Relaxed point defects in La4Pd3Cu (Pmm2)

Each is one defect in a periodic cell, named by the atoms that it adds and removes. Nearby atoms may have rearranged, and its site needn't be the most stable one. Unless it was free, the lattice is the bulk crystal's, which may come from another functional.

One interstitial H atom (Cu2HLa8Pd6), relaxed in r2SCAN with the lattice free:
17
Lattice="0 -4.5829 -11.2048 -3.9845 -0.0001 11.2048 0 0.0002 -22.4095" pbc="T T T"
Cu -1.973 -2.306 -21.781
Pd -3.965 -2.293 -16.395
Pd -0.226 -0.002 -14.497
La -1.973 -2.514 -13.857
Cu -1.973 -2.28 -10.576
Pd -1.973 -0.002 -8.888
La -3.965 -2.293 -8.282
La -1.973 -0.002 -5.724
Pd -3.965 -2.293 -5.19
La -1.973 -2.073 -2.652
H -1.973 -0.002 -1.39
La -3.982 -0.002 -0.152
Pd -1.973 -0.002 2.275
La -3.965 -2.293 2.922
La -1.973 -0.002 5.516
Pd -3.719 -0.002 7.912
La -3.948 -0.002 11.053
